Relaxed structures: P42/mnm MgF2(100) on P212121 Ag2SiO3(011)

4 cells of MgF2(100) on 1 of Ag2SiO3(011), with [010] along [100]; the film is strained by +0.5% and −0.8% in the plane and +0.3% along its normal. The learned potential PET-MAD placed the film on the substrate, for up to three pairs of terminations. DFT then relaxed up to 6 Å on each side of the interface, with the rest of the substrate held and the rest of the film rigid, and the same atoms of each slab alone.

The interface (32 Ag, 64 F, 32 Mg, 48 O and 16 Si atoms), relaxed in r2SCAN+rVV10:
192
Lattice="4.551 0 0 0 12.1664 0 0 0 53.76" pbc="T T F"
Ag 4.371 3.546 6.625
Ag 0.287 8.115 6.599
O 4.254 0.268 6.861
O 0.984 10.034 6.924
O 0.191 6.083 6.962
Ag 2.677 1.463 7.414
Si 0.278 11.234 7.73
Ag 2.411 8.595 8.111
O 1.278 2.842 8.239
O 3 4.776 8.225
Si 4.192 5.878 8.453
O 3.707 10.571 8.786
O 1.406 11.855 8.799
Si 1.903 4.03 9.163
O 3.62 7.138 9.308
O 0.741 5.157 9.461
Ag 4.427 1.774 9.63
Si 2.536 11.179 9.775
Ag 0.465 8.568 10.239
O 2.537 3.501 10.529
O 3.203 0.213 10.651
O 1.936 10.04 10.734
Ag 2.399 6.651 11.252
Ag 1.829 1.544 11.685
Ag 4.105 4.401 11.687
Ag 0.098 11.482 12.064
O 4.137 8.018 12.533
O 0.928 5.716 12.786
O 0.414 2.526 12.949
Ag 2.722 9.54 13.03
Si 0.231 6.968 13.559
Ag 2.177 4.149 13.841
O 3.176 0.788 13.903
O 1.348 11.019 13.896
Si 4.32 1.916 14.284
O 1.375 7.709 14.491
O 3.651 6.378 14.605
Si 2.044 0.004 14.812
O 0.9 1.132 15.194
O 3.623 3.067 15.201
Ag 4.453 9.937 15.255
Si 2.507 7.118 15.537
Ag 0.446 4.546 16.067
O 2.69 11.56 16.147
O 3.203 8.37 16.31
O 1.861 6.069 16.563
Ag 2.374 2.605 17.032
Ag 4.105 0.376 17.412
Ag 1.829 9.686 17.409
Ag 0.098 7.457 17.788
O 4.137 3.993 18.258
O 0.928 1.691 18.511
O 0.414 10.668 18.674
Ag 2.722 5.515 18.754
Si 0.231 2.943 19.284
Ag 2.177 0.124 19.565
O 1.348 6.995 19.62
O 3.176 8.93 19.627
Si 4.32 10.058 20.008
O 1.375 3.684 20.216
O 3.651 2.353 20.329
Si 2.044 8.146 20.537
O 0.9 9.273 20.918
O 3.623 11.209 20.925
Ag 4.453 5.913 20.98
Si 2.507 3.093 21.262
Ag 0.446 0.521 21.791
O 2.69 7.536 21.871
O 3.203 4.346 22.034
O 1.861 2.044 22.287
Ag 2.374 10.746 22.757
Ag 1.829 5.661 23.133
Ag 4.105 8.518 23.136
Ag 0.076 3.394 23.621
O 4.428 0.124 24.169
O 0.977 9.84 24.18
O 0.228 6.527 24.257
Ag 2.547 1.282 24.368
Ag 2.155 8.171 25.142
Si 0.326 11.042 25.076
O 3.132 4.736 25.348
O 1.327 2.85 25.536
Si 4.206 5.957 25.649
O 3.642 10.38 25.918
O 1.38 11.515 26.233
Si 1.994 4.091 26.37
Ag 4.183 1.719 26.485
O 0.852 5.261 26.513
O 3.51 7.114 26.548
Si 2.649 10.949 27.128
Ag 0.472 8.791 27.252
O 3.253 0.104 27.833
O 2.59 3.814 27.832
Ag 1.786 1.658 28.093
O 2.415 9.707 28.11
Ag 1.857 6.592 28.174
F 4.481 2.083 29.171
F 4.547 5.292 29.236
F 4.492 8.003 29.354
F 0.196 10.957 29.37
Mg 3.547 3.665 29.751
Mg 3.75 0.38 29.876
Mg 3.493 9.618 29.943
Mg 3.667 6.597 30.317
F 2.534 2.048 30.642
F 2.511 5.097 30.749
F 2.48 8.073 30.805
F 2.592 11.182 30.785
F 0.293 3.591 31.404
F 0.326 0.528 31.451
F 0.247 9.57 31.561
F 0.345 6.583 31.695
Mg 1.3 2.036 32.229
Mg 1.309 5.018 32.344
Mg 1.273 11.153 32.26
Mg 1.307 8.141 32.392
F 2.271 3.526 33.149
F 2.252 0.517 33.151
F 2.321 6.572 33.159
F 2.268 9.651 33.178
F 4.533 2.037 33.736
F 4.548 5.048 33.794
F 0.002 8.107 33.828
F 4.534 11.155 33.762
Mg 3.596 0.503 34.638
Mg 3.596 3.545 34.638
Mg 3.596 6.587 34.638
Mg 3.596 9.628 34.638
F 2.691 2.021 35.538
F 2.691 5.062 35.538
F 2.691 8.104 35.538
F 2.691 11.145 35.538
F 0.415 0.503 36.038
F 0.415 3.545 36.038
F 0.415 6.586 36.038
F 0.415 9.628 36.038
Mg 1.32 2.026 36.937
Mg 1.32 5.068 36.937
Mg 1.32 8.109 36.937
Mg 1.32 11.151 36.937
F 2.226 0.507 37.837
F 2.226 3.549 37.837
F 2.226 6.59 37.837
F 2.226 9.632 37.837
F 4.499 2.027 38.337
F 4.499 5.068 38.337
F 4.499 8.11 38.337
F 4.499 11.152 38.337
Mg 3.596 0.503 39.239
Mg 3.596 3.545 39.239
Mg 3.596 6.587 39.239
Mg 3.596 9.628 39.239
F 2.691 2.021 40.139
F 2.691 5.062 40.139
F 2.691 8.104 40.139
F 2.691 11.145 40.139
F 0.415 0.503 40.639
F 0.415 3.545 40.639
F 0.415 6.586 40.639
F 0.415 9.628 40.639
Mg 1.32 2.026 41.538
Mg 1.32 5.068 41.538
Mg 1.32 8.109 41.538
Mg 1.32 11.151 41.538
F 2.24 0.504 42.431
F 2.24 3.546 42.431
F 2.24 6.587 42.431
F 2.24 9.629 42.431
F 4.522 2.025 42.971
F 4.522 5.066 42.971
F 4.522 8.108 42.971
F 4.522 11.149 42.971
Mg 3.593 0.504 43.855
Mg 3.593 3.545 43.855
Mg 3.593 6.587 43.855
Mg 3.593 9.629 43.855
F 2.642 2.024 44.723
F 2.642 5.066 44.723
F 2.642 8.107 44.723
F 2.642 11.149 44.723
F 0.307 0.505 45.356
F 0.307 3.546 45.356
F 0.307 6.588 45.356
F 0.307 9.629 45.356
Mg 1.377 2.024 46.199
Mg 1.377 5.066 46.199
Mg 1.377 8.107 46.199
Mg 1.377 11.149 46.199
F 1.988 0.503 47.17
F 1.988 3.545 47.17
F 1.988 6.586 47.17
F 1.988 9.628 47.17

The strained slab of P42/mnm MgF2(100) alone (64 F and 32 Mg atoms), relaxed in r2SCAN+rVV10:
96
Lattice="4.551 0 0 0 12.1664 0 0 0 32" pbc="T T F"
F 4.285 2.019 6.937
F 4.285 5.061 6.937
F 4.285 8.102 6.937
F 4.285 11.144 6.937
Mg 3.659 0.498 7.888
Mg 3.659 3.54 7.888
Mg 3.659 6.581 7.888
Mg 3.659 9.623 7.888
F 2.584 2.019 8.727
F 2.584 5.06 8.727
F 2.584 8.102 8.727
F 2.584 11.144 8.727
F 0.367 0.498 9.368
F 0.367 3.539 9.368
F 0.367 6.581 9.368
F 0.367 9.623 9.368
Mg 1.321 2.018 10.227
Mg 1.321 5.06 10.227
Mg 1.321 8.102 10.227
Mg 1.321 11.143 10.227
F 2.253 0.498 11.113
F 2.253 3.539 11.113
F 2.253 6.581 11.113
F 2.253 9.622 11.113
F 4.524 2.019 11.661
F 4.524 5.06 11.661
F 4.524 8.102 11.661
F 4.524 11.143 11.661
Mg 3.603 0.498 12.552
Mg 3.603 3.539 12.552
Mg 3.603 6.581 12.552
Mg 3.603 9.623 12.552
F 2.699 2.015 13.451
F 2.699 5.057 13.451
F 2.699 8.098 13.451
F 2.699 11.14 13.451
F 0.423 0.497 13.952
F 0.423 3.539 13.952
F 0.423 6.581 13.952
F 0.423 9.622 13.952
Mg 1.327 2.021 14.851
Mg 1.327 5.062 14.851
Mg 1.327 8.104 14.851
Mg 1.327 11.145 14.851
F 2.233 0.502 15.751
F 2.233 3.543 15.751
F 2.233 6.585 15.751
F 2.233 9.627 15.751
F 4.506 2.021 16.25
F 4.506 5.063 16.25
F 4.506 8.104 16.25
F 4.506 11.146 16.25
Mg 3.603 0.498 17.153
Mg 3.603 3.539 17.153
Mg 3.603 6.581 17.153
Mg 3.603 9.623 17.153
F 2.699 2.015 18.053
F 2.699 5.057 18.053
F 2.699 8.098 18.053
F 2.699 11.14 18.053
F 0.423 0.497 18.553
F 0.423 3.539 18.553
F 0.423 6.581 18.553
F 0.423 9.622 18.553
Mg 1.327 2.021 19.452
Mg 1.327 5.062 19.452
Mg 1.327 8.104 19.452
Mg 1.327 11.145 19.452
F 2.247 0.498 20.345
F 2.247 3.54 20.345
F 2.247 6.582 20.345
F 2.247 9.623 20.345
F 4.529 2.019 20.885
F 4.529 5.061 20.885
F 4.529 8.102 20.885
F 4.529 11.144 20.885
Mg 3.6 0.498 21.768
Mg 3.6 3.54 21.768
Mg 3.6 6.581 21.768
Mg 3.6 9.623 21.768
F 2.649 2.019 22.637
F 2.649 5.06 22.637
F 2.649 8.102 22.637
F 2.649 11.143 22.637
F 0.314 0.499 23.27
F 0.314 3.541 23.27
F 0.314 6.582 23.27
F 0.314 9.624 23.27
Mg 1.385 2.019 24.113
Mg 1.385 5.06 24.113
Mg 1.385 8.102 24.113
Mg 1.385 11.143 24.113
F 1.996 0.497 25.084
F 1.996 3.539 25.084
F 1.996 6.581 25.084
F 1.996 9.622 25.084

The interface (32 Ag, 64 F, 32 Mg, 48 O and 16 Si atoms), relaxed in r2SCAN+rVV10:
192
Lattice="4.551 0 0 0 12.1664 0 0 0 56" pbc="T T F"
Ag 2.48 10.631 7.343
Ag 2.22 6.231 7.555
O 0.06 6.269 8.013
O 4.108 11.939 7.986
O 0.822 9.606 8.285
Ag 2.729 1.306 8.601
Si 0.183 10.886 9.048
O 3.141 4.556 9.265
Ag 2.147 8.26 9.387
O 1.329 2.659 9.454
Si 4.229 5.767 9.498
O 1.307 11.644 9.986
O 3.595 10.332 10.116
Si 1.986 3.905 10.231
O 0.882 5.129 10.413
O 3.561 6.944 10.437
Ag 4.419 1.723 10.802
Si 2.433 11.062 11.041
Ag 0.338 8.42 11.502
O 2.575 3.521 11.679
O 3.132 0.151 11.796
O 1.778 9.99 12.03
Ag 2.326 6.505 12.329
Ag 1.829 1.544 12.859
Ag 4.105 4.401 12.861
Ag 0.098 11.482 13.238
O 4.137 8.018 13.707
O 0.928 5.716 13.96
O 0.414 2.526 14.123
Ag 2.722 9.54 14.204
Si 0.231 6.968 14.733
Ag 2.177 4.149 15.015
O 3.176 0.788 15.076
O 1.348 11.019 15.069
Si 4.32 1.916 15.458
O 1.375 7.709 15.665
O 3.651 6.378 15.779
Si 2.044 0.004 15.986
O 0.9 1.132 16.368
O 3.623 3.067 16.375
Ag 4.453 9.937 16.429
Si 2.507 7.118 16.711
Ag 0.446 4.546 17.241
O 2.69 11.56 17.321
O 3.203 8.37 17.484
O 1.861 6.069 17.737
Ag 2.374 2.605 18.206
Ag 4.105 0.376 18.585
Ag 1.829 9.686 18.583
Ag 0.098 7.457 18.962
O 4.137 3.993 19.432
O 0.928 1.691 19.684
O 0.414 10.668 19.847
Ag 2.722 5.515 19.928
Si 0.231 2.943 20.457
Ag 2.177 0.124 20.739
O 1.348 6.995 20.794
O 3.176 8.93 20.801
Si 4.32 10.058 21.182
O 1.375 3.684 21.389
O 3.651 2.353 21.503
Si 2.044 8.146 21.71
O 0.9 9.273 22.092
O 3.623 11.209 22.099
Ag 4.453 5.913 22.154
Si 2.507 3.093 22.435
Ag 0.446 0.521 22.965
O 2.69 7.536 23.045
O 3.203 4.346 23.208
O 1.861 2.044 23.461
Ag 2.374 10.746 23.93
Ag 1.829 5.661 24.307
Ag 4.105 8.518 24.31
Ag 0.05 3.568 24.859
O 4.091 0.036 25.193
O 0.368 6.615 25.44
O 0.87 9.877 25.421
Ag 2.524 1.558 25.584
Si 0.195 11.135 26.197
Ag 2.231 8.435 26.47
O 1.454 3.232 26.725
O 3.435 4.939 26.831
Si 4.443 6.259 26.932
O 1.368 11.85 27.099
O 3.659 10.626 27.325
Ag 4.36 1.977 27.489
Si 2.138 4.399 27.66
O 3.764 7.495 27.691
O 1.144 5.692 27.831
Si 2.53 11.428 28.208
Ag 0.583 8.899 28.702
O 3.033 0.709 28.753
O 2.473 3.89 29.174
Ag 0.237 3.868 29.415
O 1.966 10.492 29.398
Ag 0.865 0.866 29.705
F 3.705 8.511 30.613
F 3.82 5.582 30.768
F 3.979 11.665 30.937
F 3.887 2.374 30.953
Mg 2.827 10.107 31.266
Mg 2.826 4.012 31.402
Mg 2.911 7.063 31.556
Mg 2.933 0.916 31.709
F 1.77 2.472 32.226
F 1.773 5.522 32.211
F 1.771 8.564 32.199
F 1.807 11.602 32.269
F 4.09 4.008 32.99
F 4.114 7.05 33.043
F 4.081 10.051 32.966
F 4.117 0.959 33.171
Mg 0.563 2.501 33.828
Mg 0.552 5.521 33.792
Mg 0.558 8.577 33.782
Mg 0.549 11.555 33.806
F 1.563 0.955 34.645
F 1.537 4.01 34.647
F 1.543 7.04 34.639
F 1.525 10.07 34.665
F 3.81 2.494 35.291
F 3.803 5.515 35.27
F 3.805 8.561 35.272
F 3.808 11.587 35.287
Mg 2.857 0.956 36.132
Mg 2.857 3.998 36.132
Mg 2.857 7.04 36.132
Mg 2.857 10.081 36.132
F 1.952 2.474 37.032
F 1.952 5.515 37.032
F 1.952 8.557 37.032
F 1.952 11.598 37.032
F 4.228 0.956 37.533
F 4.228 3.998 37.533
F 4.228 7.039 37.533
F 4.228 10.081 37.533
Mg 0.581 2.479 38.432
Mg 0.581 5.521 38.432
Mg 0.581 8.562 38.432
Mg 0.581 11.604 38.432
F 1.487 0.96 39.332
F 1.487 4.002 39.332
F 1.487 7.044 39.332
F 1.487 10.085 39.332
F 3.76 2.48 39.831
F 3.76 5.521 39.831
F 3.76 8.563 39.831
F 3.76 11.604 39.831
Mg 2.857 0.956 40.733
Mg 2.857 3.998 40.733
Mg 2.857 7.04 40.733
Mg 2.857 10.081 40.733
F 1.952 2.474 41.633
F 1.952 5.515 41.633
F 1.952 8.557 41.633
F 1.952 11.598 41.633
F 4.228 0.956 42.134
F 4.228 3.998 42.134
F 4.228 7.039 42.134
F 4.228 10.081 42.134
Mg 0.581 2.479 43.033
Mg 0.581 5.521 43.033
Mg 0.581 8.562 43.033
Mg 0.581 11.604 43.033
F 1.5 0.957 43.926
F 1.5 3.999 43.926
F 1.5 7.04 43.926
F 1.5 10.082 43.926
F 3.783 2.478 44.466
F 3.783 5.519 44.466
F 3.783 8.561 44.466
F 3.783 11.602 44.466
Mg 2.854 0.957 45.349
Mg 2.854 3.998 45.349
Mg 2.854 7.04 45.349
Mg 2.854 10.082 45.349
F 1.903 2.477 46.218
F 1.903 5.519 46.218
F 1.903 8.56 46.218
F 1.903 11.602 46.218
F 4.119 0.958 46.851
F 4.119 3.999 46.851
F 4.119 7.041 46.851
F 4.119 10.083 46.851
Mg 0.638 2.477 47.694
Mg 0.638 5.519 47.694
Mg 0.638 8.56 47.694
Mg 0.638 11.602 47.694
F 1.25 0.956 48.665
F 1.25 3.998 48.665
F 1.25 7.039 48.665
F 1.25 10.081 48.665

The interface (32 Ag, 64 F, 32 Mg, 48 O and 16 Si atoms), relaxed in r2SCAN+rVV10:
192
Lattice="4.551 0 0 0 12.1664 0 0 0 56" pbc="T T F"
Ag 2.529 10.782 6.582
Ag 3.874 8.224 6.769
O 4.176 12.051 7.209
O 0.881 9.734 7.442
O 0.366 6.529 7.651
Ag 2.805 1.415 7.814
Si 0.221 10.983 8.279
O 1.389 2.723 8.65
O 3.14 4.727 8.563
Ag 1.955 7.893 8.669
Si 4.272 5.831 8.944
O 1.353 11.684 9.227
O 3.623 10.373 9.291
Si 2.04 3.94 9.483
O 0.867 5.055 9.845
O 3.608 6.971 9.94
Ag 4.46 1.817 10.05
Si 2.488 11.086 10.271
Ag 0.367 8.505 10.823
O 2.687 3.428 10.879
O 3.18 0.166 11.044
O 1.847 10.011 11.262
Ag 2.305 6.508 11.679
Ag 1.829 1.544 12.142
Ag 4.105 4.401 12.145
Ag 0.098 11.482 12.522
O 4.137 8.018 12.991
O 0.928 5.716 13.244
O 0.414 2.526 13.407
Ag 2.722 9.54 13.487
Si 0.231 6.968 14.017
Ag 2.177 4.149 14.299
O 3.176 0.788 14.36
O 1.348 11.019 14.353
Si 4.32 1.916 14.742
O 1.375 7.709 14.949
O 3.651 6.378 15.063
Si 2.044 0.004 15.27
O 0.9 1.132 15.652
O 3.623 3.067 15.658
Ag 4.453 9.937 15.713
Si 2.507 7.118 15.995
Ag 0.446 4.546 16.524
O 2.69 11.56 16.605
O 3.203 8.37 16.768
O 1.861 6.069 17.02
Ag 2.374 2.605 17.49
Ag 4.105 0.376 17.869
Ag 1.829 9.686 17.867
Ag 0.098 7.457 18.246
O 4.137 3.993 18.715
O 0.928 1.691 18.968
O 0.414 10.668 19.131
Ag 2.722 5.515 19.212
Si 0.231 2.943 19.741
Ag 2.177 0.124 20.023
O 1.348 6.995 20.078
O 3.176 8.93 20.084
Si 4.32 10.058 20.466
O 1.375 3.684 20.673
O 3.651 2.353 20.787
Si 2.044 8.146 20.994
Ag 4.453 5.913 21.437
O 0.9 9.273 21.376
O 3.623 11.209 21.383
Si 2.507 3.093 21.719
Ag 0.446 0.521 22.249
O 2.69 7.536 22.329
O 3.203 4.346 22.492
O 1.861 2.044 22.745
Ag 2.374 10.746 23.214
Ag 1.829 5.661 23.591
Ag 4.105 8.518 23.594
Ag 0.055 3.537 24.061
O 4.089 0.033 24.442
O 0.893 9.886 24.695
Ag 2.635 1.553 24.896
O 0.471 6.679 24.89
Si 0.177 11.131 25.447
Ag 2.203 8.245 25.718
O 1.39 3.109 25.828
O 3.196 5.044 25.89
Si 4.369 6.149 26.276
O 1.296 11.862 26.425
O 3.583 10.548 26.488
Si 2.063 4.263 26.804
Ag 4.25 2.179 27.001
O 3.711 7.357 27.124
O 0.918 5.354 27.191
Si 2.464 11.282 27.429
Ag 0.53 8.721 27.953
O 2.74 3.6 28.102
O 3.112 0.414 28.184
O 1.894 10.26 28.549
Ag 1.593 1.945 28.938
Ag 0.201 11.621 29.155
F 1.118 8.367 31.221
F 1.111 2.229 31.299
F 1.101 5.296 31.25
F 1.113 11.432 31.338
Mg 1.825 3.813 32.15
Mg 1.804 6.828 32.104
Mg 1.843 9.848 32.142
Mg 1.867 0.754 32.265
F 2.929 2.286 32.974
F 2.909 5.316 32.964
F 2.915 8.345 32.953
F 2.944 11.383 32.967
F 0.588 6.835 33.635
F 0.597 9.874 33.647
F 0.587 0.754 33.695
F 0.589 3.782 33.654
Mg 4.166 2.282 34.51
Mg 4.169 5.319 34.475
Mg 4.17 8.346 34.475
Mg 4.175 11.381 34.504
F 3.209 0.746 35.352
F 3.222 3.797 35.364
F 3.227 6.833 35.362
F 3.223 9.869 35.359
F 0.952 2.27 35.943
F 0.954 5.311 35.929
F 0.954 8.355 35.93
F 0.954 11.394 35.941
Mg 1.884 0.75 36.816
Mg 1.884 3.791 36.816
Mg 1.884 6.833 36.816
Mg 1.884 9.874 36.816
F 2.788 2.267 37.716
F 2.788 5.309 37.716
F 2.788 8.35 37.716
F 2.788 11.392 37.716
F 0.513 0.749 38.217
F 0.513 3.791 38.217
F 0.513 6.832 38.217
F 0.513 9.874 38.217
Mg 4.159 2.272 39.116
Mg 4.159 5.314 39.116
Mg 4.159 8.355 39.116
Mg 4.159 11.397 39.116
F 3.254 0.754 40.016
F 3.254 3.795 40.016
F 3.254 6.837 40.016
F 3.254 9.878 40.016
F 0.98 2.273 40.515
F 0.98 5.315 40.515
F 0.98 8.356 40.515
F 0.98 11.398 40.515
Mg 1.884 0.75 41.418
Mg 1.884 3.791 41.418
Mg 1.884 6.833 41.418
Mg 1.884 9.874 41.418
F 2.788 2.267 42.318
F 2.788 5.309 42.318
F 2.788 8.35 42.318
F 2.788 11.392 42.318
F 0.513 0.749 42.818
F 0.513 3.791 42.818
F 0.513 6.832 42.818
F 0.513 9.874 42.818
Mg 4.159 2.272 43.717
Mg 4.159 5.314 43.717
Mg 4.159 8.355 43.717
Mg 4.159 11.397 43.717
F 3.24 0.75 44.61
F 3.24 3.792 44.61
F 3.24 6.833 44.61
F 3.24 9.875 44.61
F 0.957 2.271 45.15
F 0.957 5.313 45.15
F 0.957 8.354 45.15
F 0.957 11.396 45.15
Mg 1.886 0.75 46.033
Mg 1.886 3.792 46.033
Mg 1.886 6.833 46.033
Mg 1.886 9.875 46.033
F 2.838 2.27 46.902
F 2.838 5.312 46.902
F 2.838 8.354 46.902
F 2.838 11.395 46.902
F 0.622 0.751 47.535
F 0.622 3.792 47.535
F 0.622 6.834 47.535
F 0.622 9.876 47.535
Mg 4.102 2.271 48.378
Mg 4.102 5.312 48.378
Mg 4.102 8.354 48.378
Mg 4.102 11.395 48.378
F 3.491 0.749 49.349
F 3.491 3.791 49.349
F 3.491 6.832 49.349
F 3.491 9.874 49.349
